Relaxed point defects in SnO2 (Pbcn)

Each is one defect in a periodic cell, named by the atoms that it adds and removes. Nearby atoms may have rearranged, and its site needn't be the most stable one. Unless it was free, the lattice is the bulk crystal's, which may come from another functional.

One interstitial F atom (FO64Sn32, charge -1), loosely relaxed in r2SCAN:
97
Lattice="9.4636 -5.7442 0 9.4636 5.7442 0 0 -5.7442 10.476" pbc="T T T"
O 6.007 -3.507 0.38
O 10.739 -3.493 0.432
O 1.081 -0.631 0.424
O 5.812 -0.624 0.384
O 10.559 -0.621 0.403
O 15.278 -0.628 0.42
O 5.98 2.248 0.445
O 10.716 2.261 0.409
Sn 9.459 -4.804 1.311
Sn 2.356 -1.933 1.338
Sn 7.091 -1.923 1.289
Sn 11.812 -1.924 1.331
Sn 16.554 -1.927 1.327
Sn 4.727 0.905 1.319
Sn 9.461 0.933 1.314
Sn 14.191 0.953 1.306
O 8.173 -3.499 2.182
O 12.932 -3.498 2.192
O 3.639 -0.628 2.231
O 8.398 -0.643 2.173
O 13.103 -0.631 2.209
O 17.834 -0.617 2.219
O 8.183 2.247 2.212
O 12.852 2.198 2.191
O 5.813 -2.391 2.855
O 5.836 -5.176 3.003
O 10.57 -5.143 3.022
O 1.254 -2.268 3.047
O 15.461 -2.282 3.04
O 5.885 0.555 3.012
O 10.536 0.586 3.039
O 10.73 -2.297 3.091
Sn 9.463 -6.677 3.945
Sn 11.896 -3.876 3.914
Sn 7.042 -3.809 3.882
Sn 4.806 -1.004 3.948
Sn 14.199 -0.955 3.93
Sn 7.1 1.911 3.941
Sn 11.804 1.899 3.941
Sn 9.424 -0.982 3.971
O 7.687 -1.931 4.48
O 13.221 -5.154 4.762
O 8.417 -5.023 4.795
O 3.447 -2.265 4.819
O 12.94 -2.258 4.807
O 17.629 -2.229 4.812
O 8.405 0.649 4.849
O 13.144 0.638 4.803
O 5.832 -6.356 5.65
O 6.008 -3.51 5.644
O 10.668 -0.519 5.605
O 10.51 -6.387 5.665
O 1.271 -3.473 5.66
O 15.483 -3.494 5.665
O 5.775 -0.648 5.737
O 11.21 -3.849 5.815
F 9.353 -2.554 5.868
Sn 11.824 -7.653 6.541
Sn 9.488 -4.7 6.54
Sn 7.151 -1.957 6.523
Sn 11.819 -1.963 6.525
Sn 7.112 -7.658 6.552
Sn 4.724 -4.8 6.551
Sn 14.17 -4.787 6.556
Sn 9.491 0.947 6.566
O 8.386 -6.34 7.419
O 3.446 -3.483 7.442
O 17.667 -3.486 7.444
O 13.084 -0.623 7.424
O 13.051 -6.322 7.468
O 8.076 -3.58 7.514
O 8.373 -0.609 7.457
O 13.047 -3.404 7.556
O 6.045 -7.977 8.281
O 10.739 -7.995 8.276
O 1.089 -5.13 8.3
O 5.77 -5.141 8.288
O 10.529 -5.097 8.292
O 15.28 -5.128 8.277
O 5.995 -2.257 8.268
O 10.744 -2.265 8.269
Sn 4.699 -6.722 9.147
Sn 9.45 -6.676 9.149
Sn 14.196 -6.696 9.159
Sn 2.367 -3.809 9.177
Sn 7.038 -3.842 9.206
Sn 11.84 -3.825 9.178
Sn 16.567 -3.831 9.153
Sn 9.457 -0.971 9.178
O 8.2 -8.011 10.054
O 12.912 -7.996 10.074
O 3.622 -5.141 10.069
O 8.346 -5.143 10.083
O 13.099 -5.142 10.074
O 17.836 -5.141 10.065
O 8.165 -2.264 10.078
O 12.911 -2.259 10.098

One interstitial F atom (FO64Sn32, charge +1), loosely relaxed in r2SCAN:
97
Lattice="9.4636 -5.7442 0 9.4636 5.7442 0 0 -5.7442 10.476" pbc="T T T"
O 6.047 -3.504 0.417
O 10.759 -3.484 0.442
O 1.134 -0.634 0.43
O 5.848 -0.604 0.394
O 10.56 -0.613 0.411
O 15.312 -0.618 0.41
O 6.034 2.271 0.39
O 10.773 2.256 0.438
Sn 9.508 -4.817 1.307
Sn 2.426 -1.927 1.328
Sn 7.125 -1.915 1.271
Sn 11.841 -1.909 1.32
Sn 16.596 -1.92 1.301
Sn 9.465 0.948 1.29
Sn 14.225 0.943 1.308
Sn 4.762 0.97 1.288
O 8.255 -3.471 2.168
O 12.952 -3.482 2.205
O 3.716 -0.624 2.22
O 8.38 -0.618 2.2
O 13.132 -0.614 2.208
O 17.867 -0.612 2.218
O 12.958 2.24 2.237
O 8.243 2.283 2.212
O 10.612 -5.159 3.018
O 6.069 -2.269 3.019
O 10.763 -2.264 3.049
O 15.512 -2.248 3.027
O 10.543 0.576 3.003
O 5.894 0.656 2.996
O 5.822 -5.11 3.078
O 1.388 -2.246 3.097
Sn 7.194 -3.853 3.843
Sn 9.514 -6.708 3.929
Sn 11.865 -3.847 3.922
Sn 9.464 -0.969 3.923
Sn 14.203 -0.989 3.928
Sn 4.875 -0.886 3.893
Sn 11.81 1.824 3.895
Sn 7.15 1.951 3.937
O 13.155 -5.172 4.813
O 8.466 -5.123 4.781
O 8.142 -2.266 4.826
O 12.95 -2.309 4.833
O 17.682 -2.234 4.842
O 13.002 0.492 4.828
O 8.414 0.625 4.824
O 3.546 -2.302 4.86
O 4.814 -2.98 5.333
O 1.325 -3.485 5.641
O 10.759 -3.501 5.635
O 15.493 -3.476 5.643
O 5.917 -0.573 5.639
O 5.779 -6.358 5.66
O 10.602 -6.367 5.66
O 10.526 -0.65 5.664
F 6.57 -3.936 5.906
Sn 4.629 -4.799 6.536
Sn 14.221 -4.788 6.548
Sn 11.84 -1.943 6.538
Sn 11.785 -7.666 6.643
Sn 7.095 -7.643 6.552
Sn 9.486 -4.778 6.553
Sn 7.188 -1.845 6.59
Sn 9.497 0.968 6.556
O 13.147 -6.389 7.423
O 8.373 -6.32 7.434
O 12.932 -3.507 7.443
O 17.668 -3.47 7.431
O 3.397 -3.499 7.497
O 8.314 -3.392 7.508
O 8.406 -0.555 7.485
O 13.086 -0.63 7.457
O 5.791 -5.1 8.238
O 6.014 -2.272 8.207
O 6.023 -8.004 8.273
O 10.702 -8.021 8.314
O 1.11 -5.132 8.282
O 10.587 -5.144 8.268
O 15.31 -5.145 8.266
O 10.786 -2.258 8.285
Sn 7.108 -3.819 9.138
Sn 4.745 -6.695 9.159
Sn 9.46 -6.676 9.168
Sn 14.213 -6.705 9.167
Sn 2.362 -3.84 9.215
Sn 11.854 -3.826 9.18
Sn 16.594 -3.838 9.157
Sn 9.511 -0.963 9.182
O 8.205 -8.002 10.042
O 12.93 -8 10.069
O 3.651 -5.146 10.079
O 8.372 -5.122 10.053
O 13.129 -5.139 10.066
O 17.875 -5.137 10.069
O 8.201 -2.25 10.053
O 12.965 -2.275 10.082

One interstitial F atom (FO64Sn32, charge +3), loosely relaxed in r2SCAN:
97
Lattice="9.4636 -5.7442 0 9.4636 5.7442 0 0 -5.7442 10.476" pbc="T T T"
O 6.18 -3.575 0.382
O 15.369 -0.728 0.372
O 1.088 -0.585 0.435
O 10.771 -3.507 0.464
O 5.862 -0.69 0.514
O 10.598 -0.613 0.46
O 6.09 2.191 0.466
O 10.878 2.253 0.521
Sn 7.299 -1.92 1.181
Sn 14.356 0.804 1.216
Sn 9.465 -4.783 1.349
Sn 16.636 -1.977 1.349
Sn 11.877 -1.935 1.321
Sn 2.366 -1.806 1.322
Sn 9.522 0.978 1.314
Sn 4.768 0.961 1.363
O 4.956 -2.631 2.155
O 13.155 -0.611 2.199
O 8.129 -3.452 2.32
O 12.953 -3.467 2.274
O 8.413 -0.616 2.253
O 17.857 -0.603 2.269
O 3.59 -0.521 2.313
O 8.266 2.245 2.271
O 13.118 2.246 2.277
O 10.732 -2.246 3.037
O 15.3 0.547 3.003
O 10.676 0.672 3.019
O 10.558 -5.108 3.07
O 1.382 -2.258 3.065
O 15.506 -2.284 3.054
O 5.841 0.582 3.104
O 5.719 -2.389 3.272
Sn 14.2 -0.994 3.947
Sn 9.611 -0.842 3.91
Sn 9.537 -6.714 3.971
Sn 7.105 -4.068 3.99
Sn 11.809 -3.777 3.97
Sn 7.132 1.92 3.976
Sn 4.603 -0.758 4.089
Sn 11.841 1.948 4.068
F 8.125 -2.173 4.747
O 17.697 -2.25 4.848
O 8.432 0.591 4.83
O 13.177 0.651 4.838
O 8.474 -5.13 4.888
O 3.475 -2.23 4.895
O 12.905 -2.224 4.864
O 13.073 -5.011 4.975
O 5.894 -6.312 5.625
O 10.613 -6.345 5.693
O 1.277 -3.464 5.719
O 6.104 -3.492 5.667
O 15.506 -3.459 5.687
O 10.705 -3.417 5.682
O 5.863 -0.59 5.695
O 10.595 -0.602 5.67
Sn 11.854 -7.656 6.628
Sn 7.151 -7.632 6.571
Sn 4.775 -4.809 6.595
Sn 9.542 -4.786 6.62
Sn 11.857 -1.911 6.61
Sn 9.491 0.935 6.584
Sn 14.251 -4.728 6.651
Sn 7.045 -1.914 6.664
O 17.696 -3.492 7.427
O 8.402 -0.65 7.444
O 13.156 -6.353 7.464
O 8.441 -6.346 7.483
O 3.494 -3.505 7.478
O 8.22 -3.467 7.452
O 12.964 -3.449 7.519
O 13.161 -0.625 7.485
O 6.074 -8.016 8.296
O 10.799 -8.027 8.326
O 1.117 -5.16 8.293
O 5.884 -5.168 8.303
O 15.349 -5.195 8.299
O 10.628 -5.111 8.33
O 6.005 -2.339 8.326
O 10.792 -2.257 8.34
Sn 16.645 -3.873 9.121
Sn 14.2 -6.763 9.166
Sn 4.794 -6.722 9.208
Sn 9.563 -6.69 9.183
Sn 2.402 -3.877 9.209
Sn 7.156 -3.869 9.203
Sn 11.898 -3.803 9.234
Sn 9.48 -0.971 9.191
O 8.335 -8.065 10.017
O 12.962 -8.058 10.099
O 3.691 -5.178 10.124
O 8.416 -5.181 10.109
O 13.167 -5.161 10.074
O 17.873 -5.162 10.093
O 8.266 -2.321 10.104
O 13.004 -2.269 10.173

One interstitial F atom (FO64Sn32, atomic moments summing to 0.9 μB), loosely relaxed in r2SCAN:
97
Lattice="9.4636 -5.7442 0 9.4636 5.7442 0 0 -5.7442 10.476" pbc="T T T"
O 6.011 -3.5 0.41
O 10.741 -3.492 0.43
O 1.085 -0.614 0.423
O 5.824 -0.622 0.416
O 10.559 -0.612 0.415
O 15.278 -0.619 0.418
O 6.005 2.249 0.421
O 10.722 2.269 0.408
Sn 9.456 -4.792 1.319
Sn 2.36 -1.921 1.322
Sn 7.095 -1.927 1.317
Sn 11.831 -1.918 1.312
Sn 16.553 -1.927 1.313
Sn 4.739 0.935 1.316
Sn 9.462 0.951 1.312
Sn 14.187 0.955 1.312
O 8.185 -3.485 2.235
O 12.939 -3.485 2.198
O 3.627 -0.606 2.218
O 8.392 -0.627 2.193
O 13.106 -0.617 2.209
O 17.832 -0.616 2.207
O 12.887 2.238 2.201
O 8.185 2.257 2.209
O 5.888 -2.333 2.949
O 5.819 -5.158 3.021
O 1.267 -2.255 3.04
O 10.763 -2.256 3.048
O 15.464 -2.27 3.036
O 5.855 0.58 3.027
O 10.555 0.612 3.033
O 10.533 -5.11 3.063
Sn 9.447 -6.7 3.932
Sn 7.048 -3.838 3.918
Sn 11.871 -3.836 3.911
Sn 4.743 -0.968 3.931
Sn 14.194 -0.954 3.931
Sn 9.467 -0.948 3.936
Sn 7.097 1.916 3.935
Sn 11.822 1.92 3.938
O 7.748 -1.943 4.603
O 8.331 -5.142 4.837
O 13.156 -5.13 4.793
O 3.446 -2.256 4.831
O 17.636 -2.256 4.826
O 12.917 -2.249 4.828
O 8.409 0.648 4.828
O 13.116 0.623 4.825
F 9.465 -2.866 5.231
O 5.806 -6.372 5.663
O 10.51 -6.4 5.663
O 1.281 -3.494 5.663
O 5.998 -3.5 5.661
O 15.471 -3.496 5.659
O 5.76 -0.619 5.697
O 10.593 -0.6 5.652
O 11.162 -3.805 5.885
Sn 7.096 -7.673 6.553
Sn 11.822 -7.669 6.556
Sn 4.727 -4.799 6.56
Sn 9.452 -4.808 6.555
Sn 14.174 -4.782 6.56
Sn 7.047 -1.913 6.575
Sn 11.867 -1.911 6.57
Sn 9.472 0.948 6.559
O 8.157 -3.494 7.434
O 8.386 -0.642 7.427
O 8.363 -6.364 7.458
O 13.065 -6.334 7.463
O 3.454 -3.485 7.453
O 17.651 -3.497 7.45
O 13.023 -3.422 7.536
O 13.103 -0.598 7.467
O 6.028 -7.993 8.287
O 10.733 -8.01 8.281
O 1.088 -5.137 8.283
O 5.814 -5.134 8.281
O 10.527 -5.125 8.297
O 15.291 -5.146 8.271
O 5.983 -2.267 8.29
O 10.734 -2.265 8.256
Sn 4.733 -6.706 9.179
Sn 9.458 -6.703 9.179
Sn 14.181 -6.687 9.174
Sn 2.366 -3.826 9.179
Sn 7.091 -3.834 9.175
Sn 11.824 -3.824 9.173
Sn 16.56 -3.831 9.169
Sn 9.463 -0.958 9.174
O 8.194 -8.017 10.079
O 12.914 -8.001 10.068
O 3.642 -5.133 10.072
O 8.362 -5.138 10.073
O 13.096 -5.129 10.074
O 17.836 -5.136 10.068
O 8.177 -2.259 10.06
O 12.909 -2.253 10.08

One interstitial F atom (FO64Sn32, charge +2, atomic moments summing to 0.9 μB), loosely relaxed in r2SCAN:
97
Lattice="9.4636 -5.7442 0 9.4636 5.7442 0 0 -5.7442 10.476" pbc="T T T"
O 6.044 -3.502 0.421
O 10.779 -3.485 0.444
O 1.151 -0.628 0.437
O 5.854 -0.602 0.415
O 10.559 -0.614 0.41
O 15.314 -0.612 0.418
O 10.774 2.246 0.449
O 6.042 2.292 0.382
Sn 9.528 -4.809 1.308
Sn 2.423 -1.93 1.334
Sn 7.133 -1.917 1.269
Sn 11.849 -1.897 1.317
Sn 16.614 -1.904 1.295
Sn 9.454 0.942 1.281
Sn 4.761 1.003 1.258
Sn 14.22 0.951 1.314
O 8.272 -3.463 2.162
O 12.967 -3.46 2.206
O 3.71 -0.595 2.195
O 8.377 -0.619 2.205
O 13.126 -0.592 2.235
O 17.875 -0.595 2.219
O 8.257 2.293 2.206
O 12.953 2.253 2.27
O 10.609 -5.147 3.038
O 6.08 -2.262 3.027
O 10.764 -2.267 3.04
O 15.535 -2.233 3.031
O 10.531 0.551 2.997
O 5.921 0.695 2.958
O 5.842 -5.102 3.07
O 1.361 -2.251 3.093
Sn 7.222 -3.858 3.827
Sn 4.908 -0.815 3.82
Sn 9.503 -6.693 3.934
Sn 11.874 -3.825 3.918
Sn 9.464 -0.986 3.923
Sn 14.239 -0.972 3.929
Sn 11.749 1.814 3.877
Sn 7.176 1.964 3.931
O 8.424 -5.136 4.813
O 13.187 -5.14 4.795
O 8.169 -2.292 4.84
O 12.944 -2.254 4.832
O 3.448 -2.129 4.81
O 8.403 0.6 4.835
O 13.118 0.648 4.836
O 17.696 -2.244 4.852
O 4.577 -2.859 5.194
O 1.337 -3.479 5.643
O 10.76 -3.507 5.634
O 15.506 -3.513 5.644
O 5.856 -0.691 5.641
O 10.578 -0.623 5.639
O 5.788 -6.375 5.685
O 10.602 -6.361 5.657
F 6.365 -3.841 5.832
Sn 7.107 -7.674 6.565
Sn 4.64 -4.889 6.634
Sn 9.488 -4.795 6.556
Sn 14.216 -4.803 6.557
Sn 11.827 -1.966 6.551
Sn 7.221 -1.854 6.601
Sn 9.512 0.96 6.557
Sn 11.748 -7.65 6.68
O 13.135 -6.395 7.434
O 8.383 -6.346 7.435
O 12.927 -3.523 7.449
O 17.681 -3.49 7.44
O 3.427 -3.498 7.474
O 8.263 -3.443 7.464
O 13.08 -0.676 7.501
O 8.441 -0.571 7.479
O 6.016 -2.285 8.198
O 6.023 -8.038 8.278
O 10.698 -8.043 8.335
O 10.583 -5.165 8.271
O 15.325 -5.172 8.255
O 1.136 -5.143 8.277
O 5.816 -5.146 8.276
O 10.765 -2.289 8.286
Sn 7.112 -3.82 9.142
Sn 4.759 -6.748 9.204
Sn 9.45 -6.689 9.177
Sn 14.226 -6.716 9.173
Sn 16.6 -3.86 9.166
Sn 2.375 -3.846 9.217
Sn 11.846 -3.85 9.19
Sn 9.531 -0.963 9.194
O 8.202 -8.016 10.043
O 8.367 -5.131 10.049
O 8.21 -2.251 10.041
O 12.941 -8.008 10.068
O 3.663 -5.156 10.061
O 13.134 -5.15 10.071
O 17.89 -5.145 10.073
O 12.958 -2.301 10.098

One interstitial Co atom (CoO64Sn32, charge +3), loosely relaxed in r2SCAN:
97
Lattice="9.4636 -5.7442 0 9.4636 5.7442 0 0 -5.7442 10.476" pbc="T T T"
O 6.002 -3.464 0.431
O 10.731 -3.463 0.449
O 1.117 -0.585 0.436
O 5.847 -0.567 0.359
O 10.535 -0.595 0.404
O 15.303 -0.585 0.407
O 5.987 2.305 0.43
O 10.737 2.277 0.407
Sn 9.476 -4.782 1.334
Sn 2.367 -1.922 1.308
Sn 7.097 -1.878 1.286
Sn 11.831 -1.869 1.307
Sn 16.564 -1.878 1.328
Sn 4.719 0.963 1.281
Sn 9.465 0.965 1.299
Sn 14.195 0.965 1.315
O 12.929 -3.463 2.168
O 8.209 -3.438 2.185
O 3.617 -0.586 2.18
O 8.359 -0.586 2.208
O 13.127 -0.595 2.211
O 8.195 2.28 2.184
O 12.923 2.276 2.21
O 17.814 -0.568 2.256
O 1.29 -2.231 3.044
O 5.991 -2.238 3.017
O 10.767 -2.231 3.033
O 5.798 0.604 3.004
O 10.543 0.624 3.023
O 5.831 -5.113 3.059
O 10.465 -5.076 3.127
O 15.499 -2.25 3.053
Sn 7.108 -3.76 3.845
Sn 9.444 -6.726 3.933
Sn 11.882 -3.798 3.876
Sn 14.225 -0.953 3.914
Sn 4.687 -0.945 3.9
Sn 9.469 -0.949 3.918
Sn 7.109 1.871 3.879
Sn 11.805 1.93 3.902
O 13.07 -5.148 4.822
O 8.157 -2.256 4.835
O 12.982 -2.251 4.842
O 17.657 -2.298 4.823
O 8.367 0.587 4.842
O 13.08 0.58 4.787
O 3.504 -2.32 4.86
O 8.264 -5.078 5.01
O 10.56 -6.375 5.627
O 15.458 -3.565 5.607
O 10.77 -3.42 5.572
O 5.772 -0.669 5.637
O 10.577 -0.619 5.638
O 6.08 -3.7 5.747
O 1.306 -3.508 5.664
O 5.898 -6.353 5.755
Sn 7.098 -7.879 6.545
Co 7.098 -5.064 6.545
Sn 4.455 -4.766 6.544
Sn 9.741 -4.768 6.548
Sn 14.168 -4.826 6.545
Sn 7.098 -1.853 6.546
Sn 11.839 -1.924 6.54
Sn 9.493 0.917 6.547
Sn 11.821 -7.668 6.553
O 8.299 -6.352 7.336
O 8.116 -3.699 7.344
O 12.891 -3.508 7.428
O 13.085 -6.363 7.453
O 17.666 -3.565 7.483
O 3.426 -3.419 7.52
O 8.427 -0.669 7.453
O 13.102 -0.631 7.463
O 5.932 -5.077 8.081
O 10.694 -2.319 8.233
O 6.004 -8.041 8.269
O 10.678 -7.995 8.251
O 10.58 -5.163 8.305
O 15.293 -5.156 8.251
O 1.126 -5.148 8.272
O 6.039 -2.256 8.257
Sn 4.753 -6.725 9.158
Sn 9.436 -6.696 9.178
Sn 14.192 -6.692 9.174
Sn 16.551 -3.873 9.211
Sn 2.315 -3.798 9.218
Sn 7.088 -3.76 9.247
Sn 11.855 -3.813 9.19
Sn 9.509 -0.946 9.193
O 8.162 -7.994 10.039
O 3.731 -5.077 9.966
O 8.364 -5.114 10.033
O 12.909 -2.231 10.049
O 12.896 -7.975 10.06
O 13.116 -5.12 10.07
O 17.861 -5.14 10.088
O 8.206 -2.238 10.074

One interstitial Co atom (CoO64Sn32, charge +1, atomic moments summing to 1.9 μB), loosely relaxed in r2SCAN:
97
Lattice="9.4636 -5.7442 0 9.4636 5.7442 0 0 -5.7442 10.476" pbc="T T T"
O 6.004 -3.459 0.437
O 10.727 -3.445 0.444
O 1.11 -0.589 0.426
O 5.833 -0.571 0.402
O 10.542 -0.585 0.405
O 15.298 -0.579 0.414
O 5.983 2.31 0.45
O 10.737 2.284 0.412
Sn 9.483 -4.776 1.324
Sn 2.368 -1.909 1.314
Sn 7.102 -1.874 1.296
Sn 11.833 -1.864 1.312
Sn 16.564 -1.874 1.33
Sn 4.718 0.97 1.304
Sn 9.468 0.973 1.304
Sn 14.195 0.972 1.321
O 8.218 -3.432 2.178
O 12.938 -3.444 2.184
O 3.629 -0.59 2.201
O 8.367 -0.579 2.214
O 13.122 -0.585 2.222
O 17.832 -0.572 2.226
O 8.197 2.286 2.192
O 12.926 2.284 2.215
O 1.286 -2.234 3.044
O 6.009 -2.236 3.03
O 10.763 -2.228 3.036
O 5.807 0.617 3.024
O 10.55 0.631 3.029
O 5.836 -5.107 3.053
O 10.544 -5.101 3.061
O 15.499 -2.238 3.056
Sn 9.453 -6.697 3.925
Sn 7.134 -3.772 3.856
Sn 11.878 -3.796 3.886
Sn 4.706 -0.943 3.915
Sn 9.473 -0.94 3.926
Sn 14.226 -0.939 3.93
Sn 7.114 1.895 3.895
Sn 11.817 1.936 3.916
O 8.391 -5.082 4.85
O 13.084 -5.137 4.826
O 17.662 -2.281 4.826
O 8.178 -2.246 4.838
O 12.972 -2.244 4.84
O 8.371 0.601 4.844
O 13.091 0.601 4.811
O 3.499 -2.299 4.861
O 10.581 -6.369 5.629
O 15.464 -3.548 5.622
O 10.773 -3.425 5.587
O 10.577 -0.608 5.646
O 5.872 -6.36 5.737
O 6.085 -3.646 5.723
O 1.299 -3.495 5.666
O 5.784 -0.652 5.65
Sn 9.691 -4.773 6.531
Sn 11.84 -1.919 6.543
Sn 7.097 -7.836 6.552
Sn 11.825 -7.663 6.562
Co 7.107 -5.032 6.553
Sn 4.515 -4.778 6.574
Sn 14.173 -4.813 6.551
Sn 7.101 -1.867 6.554
Sn 9.491 0.932 6.553
O 8.323 -6.362 7.367
O 8.126 -3.635 7.388
O 12.899 -3.498 7.436
O 13.088 -6.353 7.459
O 17.663 -3.546 7.482
O 3.426 -3.429 7.512
O 8.415 -0.648 7.455
O 13.083 -0.626 7.475
O 10.703 -2.298 8.244
O 5.999 -8.029 8.279
O 10.691 -7.989 8.265
O 1.115 -5.136 8.279
O 5.811 -5.083 8.253
O 10.573 -5.143 8.294
O 15.292 -5.143 8.261
O 6.02 -2.247 8.267
Sn 4.747 -6.697 9.179
Sn 9.437 -6.681 9.172
Sn 14.192 -6.683 9.18
Sn 16.549 -3.851 9.21
Sn 2.325 -3.796 9.218
Sn 7.068 -3.771 9.247
Sn 11.847 -3.807 9.188
Sn 9.495 -0.945 9.189
O 8.165 -7.983 10.046
O 3.658 -5.102 10.043
O 12.903 -7.973 10.068
O 8.361 -5.109 10.051
O 13.112 -5.113 10.075
O 17.857 -5.128 10.081
O 8.191 -2.235 10.074
O 12.917 -2.234 10.062

One interstitial Co atom (CoO64Sn32, charge +2, atomic moments summing to 3 μB), relaxed in r2SCAN:
97
Lattice="9.4636 -5.7442 0 9.4636 5.7442 0 0 -5.7442 10.476" pbc="T T T"
O 6.002 -3.47 0.429
O 10.729 -3.465 0.437
O 1.109 -0.593 0.424
O 5.839 -0.576 0.379
O 10.541 -0.601 0.407
O 15.298 -0.589 0.412
O 5.993 2.296 0.431
O 10.742 2.275 0.408
Sn 9.472 -4.784 1.321
Sn 2.367 -1.913 1.308
Sn 7.097 -1.883 1.287
Sn 11.83 -1.885 1.307
Sn 16.565 -1.884 1.326
Sn 4.724 0.962 1.294
Sn 9.466 0.964 1.295
Sn 14.194 0.964 1.319
O 12.93 -3.464 2.178
O 8.203 -3.448 2.183
O 3.626 -0.593 2.191
O 8.364 -0.591 2.204
O 13.12 -0.601 2.207
O 17.823 -0.577 2.238
O 8.196 2.275 2.187
O 12.918 2.275 2.208
O 15.491 -2.258 3.042
O 1.276 -2.23 3.038
O 5.995 -2.238 3.011
O 10.757 -2.239 3.03
O 5.806 0.606 3.015
O 10.543 0.623 3.02
O 5.825 -5.12 3.056
O 10.51 -5.096 3.078
Sn 9.449 -6.697 3.934
Sn 7.102 -3.767 3.854
Sn 11.869 -3.809 3.883
Sn 9.468 -0.95 3.917
Sn 14.209 -0.965 3.914
Sn 4.7 -0.95 3.91
Sn 7.111 1.883 3.887
Sn 11.8 1.937 3.903
O 13.081 -5.144 4.821
O 3.479 -2.298 4.847
O 8.166 -2.256 4.828
O 12.953 -2.262 4.83
O 17.652 -2.28 4.82
O 8.373 0.596 4.834
O 13.061 0.586 4.783
O 8.339 -5.09 4.912
O 10.578 -6.361 5.629
O 15.466 -3.562 5.615
O 10.767 -3.436 5.59
O 5.788 -0.653 5.641
O 10.568 -0.623 5.641
O 5.807 -6.415 5.709
O 6.02 -3.591 5.687
O 1.291 -3.5 5.661
Sn 7.097 -7.854 6.546
Co 7.1 -5.074 6.545
Sn 4.491 -4.773 6.527
Sn 14.174 -4.826 6.544
Sn 7.097 -1.877 6.548
Sn 11.84 -1.924 6.539
Sn 9.486 0.92 6.547
Sn 11.822 -7.668 6.554
Sn 9.709 -4.772 6.567
O 8.383 -6.412 7.381
O 8.182 -3.583 7.407
O 12.905 -3.502 7.429
O 13.094 -6.367 7.452
O 17.657 -3.561 7.477
O 3.429 -3.437 7.5
O 8.409 -0.651 7.45
O 13.083 -0.617 7.464
O 5.858 -5.094 8.179
O 10.718 -2.299 8.245
O 6.006 -8.026 8.272
O 10.707 -8.007 8.262
O 10.598 -5.157 8.31
O 1.114 -5.143 8.272
O 15.287 -5.148 8.259
O 6.029 -2.256 8.267
Sn 4.748 -6.698 9.161
Sn 9.45 -6.708 9.175
Sn 14.194 -6.694 9.176
Sn 16.55 -3.863 9.206
Sn 2.329 -3.809 9.208
Sn 7.094 -3.769 9.235
Sn 11.862 -3.806 9.189
Sn 9.497 -0.951 9.182
O 8.17 -8.002 10.048
O 3.687 -5.096 10.014
O 8.369 -5.122 10.037
O 12.904 -7.983 10.062
O 13.116 -5.121 10.071
O 17.853 -5.14 10.079
O 8.203 -2.24 10.08
O 12.921 -2.23 10.055

One interstitial Co atom (CoO64Sn32, charge +4, atomic moments summing to 1 μB), loosely relaxed in r2SCAN:
97
Lattice="9.4636 -5.7442 0 9.4636 5.7442 0 0 -5.7442 10.476" pbc="T T T"
O 5.852 -0.557 0.343
O 6.001 -3.455 0.428
O 1.124 -0.582 0.444
O 10.537 -0.589 0.413
O 15.307 -0.579 0.406
O 5.985 2.315 0.437
O 10.733 2.277 0.405
O 10.729 -3.461 0.451
Sn 9.476 -4.781 1.337
Sn 2.367 -1.928 1.308
Sn 7.097 -1.867 1.279
Sn 11.831 -1.868 1.307
Sn 16.564 -1.867 1.335
Sn 4.719 0.964 1.278
Sn 9.465 0.97 1.305
Sn 14.194 0.971 1.309
O 12.93 -3.46 2.165
O 8.211 -3.43 2.179
O 3.611 -0.583 2.172
O 8.356 -0.581 2.21
O 13.124 -0.589 2.202
O 8.196 2.289 2.187
O 12.927 2.277 2.211
O 8.345 -6.302 2.274
O 1.299 -2.241 3.042
O 5.982 -2.229 3.008
O 10.77 -2.232 3.034
O 5.791 0.604 3.002
O 10.541 0.621 3.025
O 5.826 -5.112 3.067
O 10.446 -5.073 3.147
O 15.502 -2.248 3.06
Sn 7.095 -3.743 3.819
Sn 9.458 -6.752 3.922
Sn 11.887 -3.799 3.869
Sn 9.469 -0.952 3.917
Sn 14.21 -0.96 3.892
Sn 4.675 -0.942 3.893
Sn 7.108 1.86 3.874
Sn 11.808 1.922 3.898
O 13.052 -5.158 4.826
O 8.144 -2.265 4.84
O 12.992 -2.253 4.847
O 17.653 -2.294 4.823
O 8.365 0.581 4.849
O 13.08 0.566 4.783
O 3.513 -2.334 4.867
O 8.235 -5.053 5.053
O 10.536 -6.384 5.633
O 15.45 -3.57 5.599
O 10.767 -3.405 5.559
O 5.76 -0.67 5.631
O 10.581 -0.622 5.636
O 1.315 -3.512 5.664
O 5.933 -6.33 5.773
O 6.076 -3.717 5.755
Co 7.097 -5.062 6.546
Sn 4.413 -4.753 6.539
Sn 14.158 -4.83 6.544
Sn 16.563 -2.171 6.545
Sn 11.841 -1.923 6.541
Sn 7.096 -1.819 6.547
Sn 9.504 0.913 6.548
Sn 11.82 -7.666 6.552
Sn 9.784 -4.756 6.553
O 8.263 -6.331 7.317
O 8.119 -3.718 7.335
O 12.882 -3.512 7.428
O 13.082 -6.365 7.455
O 17.674 -3.571 7.491
O 3.429 -3.404 7.534
O 8.438 -0.671 7.459
O 13.127 -0.64 7.457
O 5.96 -5.052 8.039
O 10.668 -7.998 8.245
O 15.295 -5.162 8.243
O 10.685 -2.333 8.226
O 6.008 -8.037 8.267
O 1.143 -5.158 8.268
O 10.58 -5.177 8.311
O 6.052 -2.265 8.253
Sn 4.739 -6.752 9.171
Sn 9.45 -6.703 9.199
Sn 14.193 -6.695 9.175
Sn 16.552 -3.885 9.217
Sn 2.31 -3.799 9.224
Sn 11.852 -3.822 9.195
Sn 9.521 -0.943 9.2
Sn 7.1 -3.742 9.274
O 3.75 -5.074 9.945
O 8.16 -7.993 10.031
O 8.368 -5.113 10.025
O 12.892 -7.976 10.058
O 13.117 -5.123 10.067
O 17.868 -5.142 10.091
O 8.215 -2.231 10.083
O 12.9 -2.241 10.05
